Relaxed structures from a DFT study of W on Al's site in AlN (P63mc)

They can include metastable forms and reference structures, such as a clean host or a free molecule. Learned potentials proposed many of the starting structures, and made any amorphous part.

A periodic cell (Al149N150W, charge +3), relaxed in DD-r2SCAN (23.6% exact exchange):
300
Lattice="15.468 0 0 -7.734 13.3956 0 0 0 14.8518" pbc="T T T"
Al 0.024 1.801 -0.001
Al 6.16 1.801 -0.001
Al 9.196 1.854 0.021
Al 12.457 1.854 0.021
Al 10.826 4.484 0.002
Al 3.092 7.115 -0.001
Al 1.528 9.717 0.021
Al 4.656 9.717 0.021
Al -1.564 9.815 0.002
Al 7.748 9.815 0.002
Al -0.102 12.541 0.021
Al 6.287 12.541 0.021
N 3.092 12.503 1.802
N -0.005 1.784 1.886
N 3.092 1.786 1.886
N 6.19 1.784 1.886
N 9.28 1.784 1.885
N 12.373 1.784 1.885
N -1.548 4.464 1.886
N 1.545 4.465 1.886
N 4.639 4.465 1.886
N 7.732 4.464 1.886
N 10.826 4.462 1.89
N -3.094 7.144 1.887
N 0 7.145 1.886
N 3.092 7.149 1.886
N 6.185 7.145 1.886
N 9.279 7.144 1.887
N -4.642 9.825 1.887
N -1.545 9.825 1.89
N 1.547 9.825 1.885
N 4.637 9.825 1.885
N 7.73 9.825 1.89
N -6.189 12.504 1.886
N -3.094 12.504 1.886
N 0.001 12.504 1.885
N 6.183 12.504 1.885
Al 1.551 0.895 2.478
Al 4.634 0.895 2.478
Al 7.717 0.902 2.499
Al 13.935 0.902 2.499
Al 10.826 0.99 2.523
Al 0.003 3.576 2.478
Al 3.092 3.572 2.475
Al 6.181 3.576 2.478
Al 9.274 3.597 2.488
Al 12.379 3.597 2.488
Al 1.544 6.246 2.478
Al 4.64 6.246 2.478
Al -1.55 6.253 2.478
Al 7.735 6.253 2.478
Al 10.826 6.258 2.478
Al -3.1 8.927 2.478
Al -0.02 8.913 2.488
Al 3.092 8.913 2.499
Al 6.204 8.913 2.488
Al 9.285 8.927 2.478
Al -4.642 11.607 2.478
Al -1.572 11.602 2.488
Al 1.461 11.561 2.523
Al 4.723 11.561 2.523
Al 7.757 11.602 2.488
N 1.544 0.893 4.364
N 4.641 0.893 4.364
N 7.736 0.891 4.374
N 10.826 0.883 4.368
N 13.916 0.891 4.374
N -0.003 3.571 4.364
N 3.092 3.572 4.363
N 6.187 3.571 4.364
N 9.281 3.566 4.369
N 12.372 3.566 4.369
N 10.826 6.25 4.364
N -1.548 6.251 4.364
N 1.546 6.253 4.364
N 4.639 6.253 4.364
N 7.732 6.251 4.364
N -3.093 8.932 4.364
N 0.003 8.935 4.369
N 3.092 8.935 4.374
N 6.181 8.935 4.369
N 9.278 8.932 4.364
N -4.642 11.61 4.364
N -1.542 11.612 4.369
N 1.555 11.615 4.368
N 4.63 11.615 4.368
N 7.726 11.612 4.369
Al 0.006 1.791 4.958
Al 3.092 1.788 4.951
Al 6.178 1.791 4.958
Al 9.271 1.792 4.974
Al 12.382 1.792 4.974
Al -1.544 4.468 4.955
Al 1.547 4.464 4.951
Al 4.637 4.464 4.951
Al 7.729 4.468 4.955
Al 10.826 4.47 4.958
Al -3.095 7.145 4.952
Al -0.001 7.14 4.955
Al 3.092 7.136 4.958
Al 6.186 7.14 4.955
Al 9.28 7.145 4.952
Al -4.642 9.823 4.952
Al -1.552 9.821 4.958
Al 1.545 9.813 4.974
Al 4.64 9.813 4.974
Al 7.737 9.821 4.958
Al -6.185 12.505 4.955
Al -3.099 12.505 4.955
Al -0.011 12.507 4.974
Al 3.092 12.503 4.99
Al 6.195 12.507 4.974
N -0.002 1.786 6.844
N 3.092 1.786 6.84
N 6.187 1.786 6.844
N -1.548 4.465 6.842
N 1.545 4.465 6.84
N 4.639 4.465 6.84
N 7.733 4.464 6.842
N 10.826 4.465 6.844
N -3.095 7.144 6.84
N -0.001 7.145 6.842
N 3.092 7.146 6.844
N 6.185 7.145 6.842
N 9.279 7.144 6.84
N -4.642 9.824 6.84
N -1.548 9.824 6.844
N 7.732 9.824 6.844
N -6.189 12.503 6.842
N -3.094 12.503 6.842
N 9.283 1.784 6.857
N 12.37 1.784 6.857
N 1.546 9.828 6.857
N 4.638 9.828 6.857
N 0.003 12.501 6.857
N 3.092 12.503 6.871
N 6.182 12.501 6.857
Al 1.549 0.894 7.426
Al 4.636 0.894 7.426
Al 7.726 0.897 7.432
Al 10.826 0.9 7.447
Al 13.927 0.897 7.432
Al 0.001 3.575 7.426
Al 3.092 3.572 7.424
Al 6.184 3.575 7.426
Al 9.278 3.581 7.429
Al 12.374 3.581 7.429
Al 1.544 6.248 7.426
Al 4.64 6.248 7.426
Al -1.55 6.252 7.425
Al 7.734 6.252 7.425
Al 10.826 6.255 7.425
Al -3.098 8.929 7.425
Al -0.008 8.925 7.429
Al 3.092 8.923 7.432
Al 6.193 8.925 7.429
Al 9.283 8.929 7.425
Al -4.642 11.608 7.425
Al -1.556 11.606 7.429
Al 1.539 11.606 7.447
Al 4.645 11.606 7.447
Al 7.741 11.606 7.429
N 1.546 0.893 9.317
N 4.638 0.893 9.317
N 7.729 0.895 9.325
N 13.923 0.895 9.325
N -0.001 3.573 9.317
N 3.092 3.572 9.315
N 6.186 3.573 9.317
N 9.279 3.576 9.32
N 12.374 3.576 9.32
N -1.549 6.252 9.315
N 1.545 6.251 9.317
N 4.64 6.251 9.317
N 7.734 6.252 9.315
N 10.826 6.253 9.315
N -3.096 8.93 9.315
N -0.004 8.928 9.32
N 3.092 8.927 9.325
N 6.189 8.928 9.32
N 9.28 8.93 9.315
N -4.642 11.609 9.315
N -1.552 11.608 9.32
N 7.736 11.608 9.32
N 10.826 0.896 9.353
N 1.543 11.609 9.353
N 4.641 11.609 9.353
Al 0.01 1.793 9.897
Al 3.092 1.789 9.896
Al 6.175 1.793 9.897
Al 9.263 1.802 9.888
Al 12.389 1.802 9.888
Al -1.543 4.471 9.896
Al 1.548 4.464 9.896
Al 4.637 4.464 9.896
Al 7.728 4.471 9.896
Al 10.826 4.474 9.896
Al -3.096 7.145 9.896
Al -0.004 7.137 9.896
Al 3.092 7.132 9.897
Al 6.188 7.137 9.896
Al 9.28 7.145 9.896
Al -4.642 9.822 9.896
Al -1.555 9.819 9.896
Al 1.54 9.802 9.888
Al 4.644 9.802 9.888
Al 7.74 9.819 9.896
Al -6.181 12.504 9.896
Al -3.102 12.504 9.896
Al -0.023 12.509 9.888
Al 3.092 12.503 9.879
Al 6.207 12.509 9.888
N 0.002 1.788 11.793
N 3.092 1.787 11.79
N 6.182 1.788 11.793
N 9.271 1.792 11.798
N 12.381 1.792 11.798
N -1.546 4.466 11.79
N 1.546 4.465 11.79
N 4.638 4.465 11.79
N 7.73 4.466 11.79
N 10.826 4.466 11.791
N -3.095 7.145 11.789
N -0.001 7.142 11.79
N 3.092 7.141 11.793
N 6.185 7.142 11.79
N 9.279 7.145 11.789
N -4.642 9.824 11.789
N -1.549 9.823 11.791
N 1.545 9.813 11.798
N 4.64 9.813 11.798
N 7.733 9.823 11.791
N -6.186 12.504 11.79
N -3.097 12.504 11.79
N -0.011 12.507 11.798
N 3.092 12.503 11.838
N 6.195 12.507 11.798
Al 10.826 0.929 12.246
Al 1.514 11.592 12.246
Al 4.67 11.592 12.246
Al 1.552 0.895 12.369
Al 4.632 0.895 12.369
Al 7.715 0.903 12.362
Al 13.938 0.903 12.362
Al 0.003 3.578 12.369
Al 3.092 3.572 12.37
Al 6.181 3.578 12.369
Al 9.275 3.594 12.363
Al 12.377 3.594 12.363
Al 1.543 6.245 12.369
Al 4.641 6.245 12.369
Al -1.551 6.253 12.367
Al 7.735 6.253 12.367
Al 10.826 6.258 12.369
Al -3.101 8.927 12.369
Al -0.018 8.916 12.363
Al 3.092 8.91 12.362
Al 6.203 8.916 12.363
Al 9.285 8.927 12.369
Al -4.642 11.606 12.367
Al -1.569 11.602 12.363
Al 7.753 11.602 12.363
N 1.545 0.89 14.264
N 4.639 0.89 14.264
N 7.733 0.893 14.265
N 10.826 0.886 14.265
N 13.919 0.893 14.265
N -0.004 3.574 14.264
N 3.092 3.572 14.264
N 6.189 3.574 14.264
N 9.282 3.58 14.261
N 12.37 3.58 14.261
N -1.553 6.254 14.261
N 1.542 6.253 14.264
N 4.642 6.253 14.264
N 7.737 6.254 14.261
N 10.826 6.253 14.263
N -3.096 8.93 14.263
N -0.01 8.929 14.261
N 3.092 8.931 14.265
N 6.194 8.929 14.261
N 9.281 8.93 14.263
N -4.642 11.605 14.261
N -1.554 11.603 14.261
N 1.552 11.613 14.265
N 4.633 11.613 14.265
N 7.738 11.603 14.261
Al 3.092 1.789 14.849
Al -1.538 4.481 14.849
Al 1.548 4.464 14.849
Al 4.636 4.464 14.849
Al 7.723 4.481 14.849
Al -3.098 7.146 14.849
Al -0.01 7.128 14.849
Al 6.194 7.128 14.849
Al 9.283 7.146 14.849
Al -4.642 9.82 14.849
Al -6.17 12.503 14.849
Al -3.113 12.503 14.849
W 3.092 12.503 14.796

A periodic cell (Al149N150W, charge +2, net moment 1 μB), relaxed in DD-r2SCAN (23.6% exact exchange):
300
Lattice="15.468 0 0 -7.734 13.3956 0 0 0 14.8518" pbc="T T T"
Al 0.012 1.794 0
Al 6.165 1.794 0
Al 9.201 1.854 0.028
Al 12.431 1.852 0.016
Al -1.54 4.481 0
Al 4.635 4.463 -0.001
Al 7.721 4.48 0.001
Al 10.824 4.483 0.003
Al -3.096 7.147 -0.001
Al -0.006 7.135 -0.001
Al 3.089 7.122 0
Al 6.194 7.126 0.001
Al 9.282 7.146 -0.001
Al 4.659 9.721 0.028
Al -4.639 9.821 -0.001
Al -1.558 9.818 0
Al 1.527 9.758 0.014
Al 7.747 9.812 0.003
Al -6.171 12.501 0
Al -3.106 12.503 -0.001
Al -0.067 12.519 0.014
Al 6.272 12.519 0.016
N 3.108 12.511 1.83
N -0.004 1.784 1.887
N 3.092 1.785 1.888
N 6.188 1.785 1.889
N 9.279 1.789 1.897
N 12.375 1.791 1.885
N -1.547 4.467 1.889
N 1.545 4.465 1.888
N 4.638 4.465 1.889
N 7.732 4.465 1.89
N 10.826 4.465 1.892
N -3.093 7.145 1.889
N 0.001 7.147 1.888
N 3.093 7.147 1.889
N 6.186 7.143 1.89
N 9.279 7.144 1.89
N -4.64 9.824 1.889
N -1.544 9.826 1.889
N 1.551 9.828 1.886
N 4.641 9.821 1.897
N 7.732 9.823 1.892
N -6.187 12.502 1.889
N -3.091 12.503 1.888
N 0.005 12.505 1.886
N 6.191 12.502 1.885
Al 1.549 0.894 2.477
Al 4.636 0.894 2.478
Al 7.723 0.898 2.493
Al 10.833 0.947 2.502
Al 13.93 0.898 2.49
Al 0.001 3.575 2.477
Al 3.092 3.572 2.476
Al 6.183 3.574 2.479
Al 9.277 3.59 2.49
Al 12.377 3.591 2.487
Al 1.545 6.248 2.478
Al 4.64 6.247 2.479
Al -1.548 6.255 2.478
Al 7.735 6.252 2.48
Al 10.828 6.257 2.478
Al -3.095 8.93 2.476
Al -0.009 8.924 2.484
Al 3.092 8.919 2.493
Al 6.2 8.919 2.49
Al 9.285 8.928 2.478
Al -4.638 11.608 2.478
Al -1.557 11.606 2.484
Al 1.514 11.591 2.492
Al 4.689 11.588 2.502
Al 7.751 11.603 2.486
N 1.544 0.893 4.365
N 4.64 0.893 4.365
N 7.736 0.892 4.374
N 10.828 0.886 4.366
N 13.917 0.891 4.371
N -0.002 3.571 4.365
N 3.092 3.572 4.364
N 6.187 3.572 4.366
N 9.281 3.57 4.373
N 12.373 3.569 4.37
N -1.546 6.252 4.365
N 1.546 6.252 4.365
N 4.639 6.252 4.366
N 7.733 6.251 4.367
N 10.828 6.251 4.366
N -3.092 8.932 4.364
N 0.004 8.935 4.368
N 3.093 8.933 4.374
N 6.185 8.933 4.373
N 9.28 8.931 4.366
N -4.64 11.61 4.365
N -1.541 11.612 4.368
N 1.557 11.616 4.362
N 4.634 11.614 4.366
N 7.73 11.611 4.37
Al 0.003 1.789 4.955
Al 3.093 1.787 4.951
Al 6.182 1.789 4.955
Al 9.276 1.789 4.965
Al 12.378 1.79 4.967
Al -1.545 4.468 4.954
Al 1.547 4.465 4.951
Al 4.638 4.464 4.952
Al 7.73 4.467 4.955
Al 10.827 4.47 4.957
Al -3.094 7.146 4.952
Al 0 7.143 4.953
Al 3.093 7.139 4.955
Al 6.186 7.141 4.955
Al 9.281 7.145 4.953
Al -4.64 9.823 4.952
Al -1.549 9.823 4.954
Al 1.547 9.822 4.964
Al 4.641 9.819 4.965
Al 7.737 9.822 4.957
Al -6.184 12.504 4.954
Al -3.095 12.504 4.953
Al -0.002 12.504 4.964
Al 3.094 12.503 4.978
Al 6.192 12.505 4.967
N -0.002 1.785 6.843
N 3.092 1.786 6.841
N 6.187 1.786 6.843
N -1.547 4.465 6.842
N 1.546 4.465 6.841
N 4.639 4.465 6.841
N 7.733 4.465 6.843
N 10.827 4.466 6.845
N -3.094 7.145 6.84
N 0 7.145 6.841
N 3.093 7.145 6.843
N 6.186 7.144 6.843
N 9.28 7.145 6.841
N -4.64 9.824 6.84
N -1.547 9.824 6.842
N 7.734 9.824 6.845
N -6.188 12.503 6.842
N -3.093 12.503 6.841
N 9.284 1.784 6.854
N 12.37 1.784 6.855
N 1.547 9.829 6.852
N 4.64 9.828 6.853
N 0.005 12.501 6.852
N 3.094 12.503 6.864
N 6.183 12.501 6.855
Al 1.548 0.894 7.426
Al 4.638 0.894 7.425
Al 7.729 0.896 7.428
Al 10.827 0.896 7.445
Al 13.925 0.896 7.43
Al 0.001 3.574 7.426
Al 3.092 3.572 7.424
Al 6.184 3.574 7.426
Al 9.279 3.578 7.427
Al 12.374 3.579 7.427
Al 1.545 6.249 7.425
Al 4.64 6.249 7.426
Al -1.548 6.253 7.424
Al 7.734 6.252 7.425
Al 10.827 6.255 7.425
Al -3.095 8.93 7.424
Al -0.005 8.928 7.425
Al 3.093 8.925 7.428
Al 6.192 8.927 7.427
Al 9.283 8.929 7.425
Al -4.64 11.609 7.424
Al -1.552 11.608 7.425
Al 1.545 11.609 7.444
Al 4.642 11.608 7.445
Al 7.739 11.607 7.427
N 1.546 0.893 9.317
N 4.638 0.893 9.316
N 7.73 0.896 9.32
N 13.923 0.894 9.323
N -0.001 3.572 9.317
N 3.092 3.572 9.316
N 6.185 3.573 9.317
N 9.279 3.576 9.318
N 12.374 3.576 9.319
N -1.548 6.252 9.315
N 1.545 6.25 9.316
N 4.64 6.25 9.317
N 7.734 6.252 9.316
N 10.827 6.253 9.316
N -3.094 8.93 9.315
N -0.003 8.929 9.316
N 3.094 8.926 9.32
N 6.189 8.928 9.318
N 9.281 8.93 9.316
N -4.641 11.609 9.315
N -1.55 11.609 9.316
N 1.55 11.612 9.35
N 7.736 11.608 9.319
N 10.827 0.892 9.352
N 4.638 11.61 9.352
Al 0.007 1.791 9.898
Al 3.092 1.788 9.898
Al 6.178 1.791 9.898
Al 9.265 1.799 9.891
Al 12.386 1.799 9.892
Al -1.544 4.47 9.896
Al 1.547 4.464 9.898
Al 4.637 4.464 9.898
Al 7.729 4.469 9.896
Al 10.826 4.472 9.897
Al -3.095 7.145 9.897
Al -0.002 7.14 9.895
Al 3.093 7.135 9.898
Al 6.188 7.138 9.896
Al 9.281 7.145 9.897
Al -4.64 9.823 9.897
Al -1.552 9.821 9.896
Al 1.543 9.806 9.89
Al 4.643 9.804 9.891
Al 7.739 9.819 9.897
Al -6.182 12.503 9.896
Al -3.099 12.504 9.895
Al -0.017 12.509 9.89
Al 3.094 12.503 9.905
Al 6.204 12.507 9.892
N 0 1.787 11.794
N 3.091 1.786 11.79
N 6.182 1.788 11.792
N 9.268 1.796 11.793
N 12.382 1.796 11.795
N -1.545 4.468 11.789
N 1.545 4.464 11.79
N 4.637 4.464 11.791
N 7.728 4.467 11.789
N 10.825 4.467 11.792
N -3.094 7.145 11.789
N -0.001 7.141 11.788
N 3.092 7.14 11.792
N 6.186 7.139 11.789
N 9.279 7.144 11.79
N -4.641 9.824 11.789
N -1.547 9.824 11.79
N 1.546 9.809 11.788
N 4.642 9.808 11.793
N 7.734 9.821 11.792
N -6.184 12.503 11.789
N -3.097 12.504 11.788
N -0.013 12.509 11.788
N 6.199 12.505 11.795
N 3.098 12.506 11.877
Al 10.824 0.945 12.287
Al 1.504 11.585 12.294
Al 4.683 11.582 12.287
Al 1.55 0.893 12.371
Al 4.633 0.894 12.371
Al 7.718 0.9 12.368
Al 13.931 0.899 12.365
Al 0.001 3.576 12.371
Al 3.091 3.571 12.373
Al 6.181 3.576 12.372
Al 9.273 3.593 12.369
Al 12.377 3.594 12.366
Al 1.544 6.246 12.371
Al 4.64 6.245 12.372
Al -1.549 6.254 12.37
Al 7.735 6.252 12.37
Al 10.827 6.258 12.372
Al -3.097 8.929 12.371
Al -0.012 8.918 12.366
Al 3.091 8.913 12.368
Al 6.2 8.914 12.369
Al 9.285 8.927 12.372
Al -4.64 11.607 12.37
Al -1.564 11.606 12.366
Al 7.754 11.602 12.366
N 1.509 11.588 14.228
N 1.542 0.889 14.265
N 4.636 0.89 14.265
N 7.729 0.892 14.267
N 13.907 0.886 14.266
N 10.794 0.964 14.264
N -0.006 3.571 14.265
N 3.09 3.571 14.265
N 6.186 3.573 14.266
N 9.274 3.591 14.264
N 12.372 3.589 14.261
N 1.542 6.249 14.265
N -1.55 6.255 14.263
N 4.64 6.251 14.266
N 7.736 6.253 14.263
N 10.827 6.255 14.264
N -3.095 8.93 14.264
N -0.008 8.926 14.261
N 3.09 8.927 14.267
N 6.2 8.916 14.264
N 9.284 8.929 14.264
N 4.685 11.546 14.264
N -4.639 11.606 14.263
N -1.555 11.605 14.261
N 7.747 11.6 14.261
W 3.131 12.525 14.722
Al 3.09 1.787 14.85
Al 1.545 4.462 14.85

A periodic cell (Al149N150W, charge +1, net moment 2 μB), relaxed in DD-r2SCAN (23.6% exact exchange):
300
Lattice="15.468 0 0 -7.734 13.3956 0 0 0 14.8518" pbc="T T T"
Al 0.008 1.792 0.001
Al 3.092 1.789 0
Al 6.176 1.792 0.001
Al 9.238 1.844 0.018
Al 12.414 1.844 0.018
Al -1.54 4.478 0.002
Al 1.547 4.464 0
Al 4.637 4.464 0
Al 7.724 4.478 0.002
Al 10.826 4.478 0.001
Al -3.096 7.145 -0.001
Al -0.008 7.131 0.002
Al 3.092 7.134 0.001
Al 6.193 7.131 0.002
Al 9.281 7.145 -0.001
Al -4.642 9.822 -0.001
Al -1.559 9.817 0.001
Al 1.516 9.759 0.018
Al 4.668 9.759 0.018
Al 7.744 9.817 0.001
Al -6.173 12.504 0.002
Al -3.11 12.503 0.002
Al -0.072 12.51 0.018
Al 6.257 12.51 0.018
N -0.002 1.786 1.89
N 3.092 1.786 1.89
N 6.187 1.786 1.89
N 9.276 1.79 1.894
N 12.376 1.79 1.894
N -1.547 4.466 1.892
N 1.546 4.465 1.89
N 4.639 4.465 1.89
N 7.732 4.466 1.892
N 10.826 4.465 1.891
N -3.094 7.144 1.89
N -0.002 7.144 1.892
N 3.092 7.146 1.89
N 6.186 7.144 1.892
N 9.279 7.144 1.89
N -4.642 9.824 1.89
N -1.548 9.824 1.891
N 1.543 9.819 1.894
N 4.641 9.819 1.894
N 7.732 9.824 1.891
N -6.188 12.503 1.892
N -3.096 12.503 1.892
N -0.006 12.503 1.894
N 3.092 12.503 1.865
N 6.191 12.503 1.894
Al 1.547 0.894 2.477
Al 4.637 0.894 2.477
Al 7.728 0.896 2.486
Al 10.826 0.907 2.479
Al 13.924 0.896 2.486
Al 0 3.574 2.477
Al 3.092 3.572 2.476
Al 6.184 3.574 2.477
Al 9.278 3.581 2.485
Al 12.374 3.581 2.485
Al 1.545 6.249 2.477
Al 4.639 6.249 2.477
Al -1.549 6.252 2.479
Al 7.734 6.252 2.479
Al 10.826 6.254 2.476
Al -3.097 8.929 2.476
Al -0.009 8.925 2.485
Al 3.092 8.925 2.486
Al 6.193 8.925 2.485
Al 9.282 8.929 2.476
Al -4.642 11.608 2.479
Al -1.557 11.606 2.485
Al 1.533 11.603 2.479
Al 4.651 11.603 2.479
Al 7.741 11.606 2.485
N 1.545 0.893 4.366
N 4.639 0.893 4.366
N 7.734 0.892 4.373
N 10.826 0.889 4.364
N 13.918 0.892 4.373
N -0.001 3.572 4.366
N 3.092 3.572 4.366
N 6.186 3.572 4.366
N 9.28 3.571 4.371
N 12.372 3.571 4.371
N -1.548 6.252 4.368
N 1.546 6.252 4.366
N 4.639 6.252 4.366
N 7.733 6.252 4.368
N 10.826 6.251 4.366
N -3.095 8.931 4.366
N 0 8.932 4.371
N 3.092 8.932 4.373
N 6.185 8.932 4.371
N 9.279 8.931 4.366
N -4.642 11.61 4.368
N -1.547 11.61 4.371
N 1.549 11.612 4.364
N 4.635 11.612 4.364
N 7.731 11.61 4.371
Al 0.001 1.788 4.953
Al 3.092 1.787 4.951
Al 6.184 1.788 4.953
Al 9.28 1.786 4.958
Al 12.372 1.786 4.958
Al -1.546 4.466 4.953
Al 1.546 4.465 4.951
Al 4.638 4.465 4.951
Al 7.731 4.466 4.953
Al 10.826 4.468 4.954
Al -3.095 7.145 4.952
Al -0.001 7.143 4.953
Al 3.092 7.142 4.953
Al 6.185 7.143 4.953
Al 9.28 7.145 4.952
Al -4.642 9.823 4.952
Al -1.55 9.822 4.954
Al 1.545 9.824 4.958
Al 4.639 9.824 4.958
Al 7.735 9.822 4.954
Al -6.187 12.504 4.953
Al -3.096 12.504 4.953
Al -0.001 12.502 4.958
Al 3.092 12.503 4.963
Al 6.186 12.502 4.958
N -0.001 1.786 6.842
N 3.092 1.787 6.841
N 6.186 1.786 6.842
N -1.548 4.465 6.842
N 1.546 4.465 6.841
N 4.639 4.465 6.841
N 7.732 4.465 6.842
N 10.826 4.467 6.843
N -3.095 7.145 6.841
N -0.001 7.144 6.842
N 3.092 7.144 6.842
N 6.185 7.144 6.842
N 9.28 7.145 6.841
N -4.642 9.823 6.841
N -1.549 9.823 6.843
N 7.734 9.823 6.843
N -6.189 12.504 6.842
N -3.095 12.504 6.842
N 9.283 1.784 6.851
N 12.369 1.784 6.851
N 1.545 9.828 6.851
N 4.639 9.828 6.851
N 0.003 12.501 6.851
N 3.092 12.503 6.855
N 6.182 12.501 6.851
Al 1.547 0.894 7.425
Al 4.638 0.894 7.425
Al 7.73 0.895 7.425
Al 10.826 0.892 7.441
Al 13.923 0.895 7.425
Al 0 3.573 7.425
Al 3.092 3.572 7.425
Al 6.185 3.573 7.425
Al 9.279 3.576 7.424
Al 12.373 3.576 7.424
Al -1.549 6.252 7.424
Al 1.545 6.25 7.425
Al 4.639 6.25 7.425
Al 7.733 6.252 7.424
Al 10.826 6.253 7.425
Al -3.096 8.93 7.425
Al -0.005 8.929 7.424
Al 3.092 8.927 7.425
Al 6.189 8.929 7.424
Al 9.281 8.93 7.425
Al -4.642 11.609 7.424
Al -1.551 11.608 7.424
Al 1.547 11.611 7.441
Al 4.638 11.611 7.441
Al 7.736 11.608 7.424
N 1.546 0.894 9.316
N 4.638 0.894 9.316
N 7.729 0.895 9.315
N 10.826 0.887 9.348
N 13.924 0.895 9.315
N -0.001 3.573 9.316
N 3.092 3.572 9.316
N 6.185 3.573 9.316
N 9.279 3.576 9.315
N 12.373 3.576 9.315
N -1.549 6.252 9.314
N 1.545 6.251 9.316
N 4.639 6.251 9.316
N 7.734 6.252 9.314
N 10.826 6.252 9.316
N -3.096 8.93 9.316
N -0.004 8.929 9.315
N 3.092 8.926 9.315
N 6.189 8.929 9.315
N 9.28 8.93 9.316
N -4.642 11.609 9.314
N -1.551 11.608 9.315
N 1.551 11.613 9.348
N 4.634 11.613 9.348
N 7.736 11.608 9.315
Al 0.004 1.789 9.899
Al 3.092 1.787 9.899
Al 6.181 1.789 9.899
Al 9.268 1.796 9.892
Al 12.385 1.796 9.892
Al -1.545 4.468 9.896
Al 1.546 4.465 9.899
Al 4.638 4.465 9.899
Al 7.73 4.468 9.896
Al 10.826 4.469 9.897
Al -3.095 7.145 9.898
Al -0.003 7.141 9.896
Al 3.092 7.138 9.899
Al 6.187 7.141 9.896
Al 9.28 7.145 9.898
Al -4.642 9.823 9.898
Al -1.551 9.822 9.897
Al 1.543 9.809 9.892
Al 4.641 9.809 9.892
Al 7.736 9.822 9.897
Al -6.185 12.504 9.896
Al -3.099 12.504 9.896
Al -0.015 12.508 9.892
Al 3.092 12.503 9.929
Al 6.2 12.508 9.892
N 0.002 1.788 11.793
N 3.092 1.788 11.791
N 6.183 1.788 11.793
N 9.265 1.799 11.783
N 12.388 1.799 11.783
N -1.544 4.469 11.788
N 1.547 4.465 11.791
N 4.638 4.465 11.791
N 7.728 4.469 11.788
N 10.826 4.466 11.791
N -3.095 7.144 11.79
N -0.002 7.139 11.788
N 3.092 7.141 11.793
N 6.186 7.139 11.788
N 9.279 7.144 11.79
N -4.642 9.824 11.79
N -1.549 9.823 11.791
N 1.542 9.805 11.783
N 4.642 9.805 11.783
N 7.733 9.823 11.791
N -6.184 12.505 11.788
N -3.1 12.505 11.788
N -0.019 12.509 11.783
N 6.204 12.509 11.783
N 3.092 12.503 11.908
Al 10.826 0.958 12.325
Al 1.489 11.577 12.325
Al 4.695 11.577 12.325
Al 1.549 0.894 12.374
Al 4.635 0.894 12.374
Al 7.724 0.898 12.371
Al 13.928 0.898 12.371
Al 0.001 3.575 12.374
Al 3.092 3.572 12.374
Al 6.183 3.575 12.374
Al 9.273 3.589 12.371
Al 12.38 3.589 12.371
Al 1.544 6.248 12.374
Al 4.64 6.248 12.374
Al -1.549 6.252 12.373
Al 7.733 6.252 12.373
Al 10.826 6.255 12.374
Al -3.098 8.929 12.374
Al -0.012 8.917 12.371
Al 3.092 8.921 12.371
Al 6.197 8.917 12.371
Al 9.283 8.929 12.374
Al -4.642 11.609 12.373
Al -1.566 11.607 12.371
Al 7.75 11.607 12.371
N 10.826 1.031 14.235
N 1.426 11.541 14.235
N 4.758 11.541 14.235
N 1.546 0.892 14.267
N 4.638 0.892 14.267
N 7.737 0.891 14.269
N 13.916 0.891 14.269
N -0.002 3.573 14.267
N 3.092 3.572 14.266
N 6.186 3.573 14.267
N 9.271 3.597 14.263
N 12.381 3.597 14.263
N -1.551 6.253 14.264
N 1.544 6.251 14.267
N 4.64 6.251 14.267
N 7.735 6.253 14.264
N 10.826 6.256 14.265
N -3.099 8.928 14.265
N -0.019 8.911 14.263
N 3.092 8.935 14.269
N 6.203 8.911 14.263
N 9.283 8.928 14.265
N -4.642 11.607 14.264
N -1.574 11.604 14.263
N 7.758 11.604 14.263
W 3.092 12.503 14.645
